Relaxed crystal structures

Cr2(CN2)3 (C2/m), relaxed in PBE:
{"group": "C2/m", "cell": {"a": 5.471, "b": 9.672, "c": 5.053, "beta": 111.11}, "sites": [["Cr", "4g", 0, 0.3376, 0], ["C", "2d", 0, 0.5, 0.5], ["C", "4h", 0, 0.189, 0.5], ["N", "4i", 0.4616, 0, 0.2453], ["N", "8j", 0.8894, 0.1929, 0.2406]]}

MnSbS2Cl (Pnma), relaxed in PBE:
{"group": "Pnma", "cell": {"a": 9.453, "b": 3.832, "c": 12.501}, "sites": [["Sb", "4c", 0.8121, 0.25, 0.0401], ["Mn", "4c", -0.0082, 0.25, 0.7383], ["S", "4c", 0.2367, 0.25, 0.82], ["S", "4c", 0.0576, 0.25, 0.1136], ["Cl", "4c", 0.9496, 0.25, 0.3807]]}

CrSnS2Cl (Pnma), relaxed in PBE:
{"group": "Pnma", "cell": {"a": 9.312, "b": 3.628, "c": 13.105}, "sites": [["Sn", "4c", 0.782, 0.25, 0.0504], ["Cr", "4c", -0.0008, 0.25, 0.7559], ["S", "4c", 0.2488, 0.25, 0.8056], ["S", "4c", 0.0449, 0.25, 0.129], ["Cl", "4c", 0.954, 0.25, 0.3674]]}

PbCrS2Cl (Pnma), relaxed in PBE:
{"group": "Pnma", "cell": {"a": 9.303, "b": 3.688, "c": 12.962}, "sites": [["Pb", "4c", 0.7751, 0.25, 0.0392], ["Cr", "4c", -0.0013, 0.25, 0.7569], ["S", "4c", 0.2501, 0.25, 0.8058], ["S", "4c", 0.0459, 0.25, 0.1291], ["Cl", "4c", 0.9525, 0.25, 0.3687]]}

KCrCl3 (Pnma), relaxed in PBE:
{"group": "Pnma", "cell": {"a": 8.911, "b": 3.639, "c": 15.692}, "sites": [["K", "4c", 0.3771, 0.25, 0.8098], ["Cr", "4c", 0.186, 0.25, 0.0611], ["Cl", "4c", 0.3371, 0.25, 0.2007], ["Cl", "4c", 0.1808, 0.25, 0.4905], ["Cl", "4c", -0.0217, 0.25, 0.8948]]}

KFeCl3 (Pnma), relaxed in PBE:
{"group": "Pnma", "cell": {"a": 8.93, "b": 3.907, "c": 14.175}, "sites": [["K", "4c", 0.4456, 0.25, 0.8263], ["Fe", "4c", 0.1648, 0.25, 0.0486], ["Cl", "4c", 0.2676, 0.25, 0.2007], ["Cl", "4c", 0.1821, 0.25, 0.4917], ["Cl", "4c", 0.0185, 0.25, 0.9041]]}

BiCrS3 (Cmcm), relaxed in PBE:
{"group": "Cmcm", "cell": {"a": 3.7, "b": 11.952, "c": 9.06}, "sites": [["Bi", "4c", 0, 0.273, 0.25], ["Cr", "4a", 0, 0, 0], ["S", "4c", 0, 0.9373, 0.25], ["S", "8f", 0, 0.37, 0.5418]]}

BiCrOS2 (Pnma), relaxed in PBE:
{"group": "Pnma", "cell": {"a": 8.332, "b": 3.597, "c": 11.734}, "sites": [["Bi", "4c", 0.5176, 0.25, 0.1404], ["Cr", "4c", 0.1592, 0.25, 0.0228], ["O", "4c", 0.3858, 0.25, 0.9679], ["S", "4c", 0.76, 0.25, 0.8399], ["S", "4c", 0.8996, 0.25, 0.1033]]}

LaCrOSe2 (Pnma), relaxed in PBE:
{"group": "Pnma", "cell": {"a": 8.709, "b": 3.869, "c": 11.639}, "sites": [["La", "4c", 0.5484, 0.25, 0.1404], ["Cr", "4c", 0.1773, 0.25, 0.0271], ["O", "4c", 0.3884, 0.25, 0.9649], ["Se", "4c", 0.7527, 0.25, 0.8305], ["Se", "4c", 0.9061, 0.25, 0.1029]]}

AlCrSe3 (Pnma), relaxed in PBE:
{"group": "Pnma", "cell": {"a": 10.325, "b": 3.771, "c": 12.497}, "sites": [["Al", "4c", 0.235, 0.25, 0.2095], ["Cr", "4c", 0.4028, 0.25, 0.8904], ["Se", "4c", 0.265, 0.25, 0.398], ["Se", "4c", 0.4061, 0.25, 0.6818], ["Se", "4c", 0.4278, 0.25, 0.0961]]}
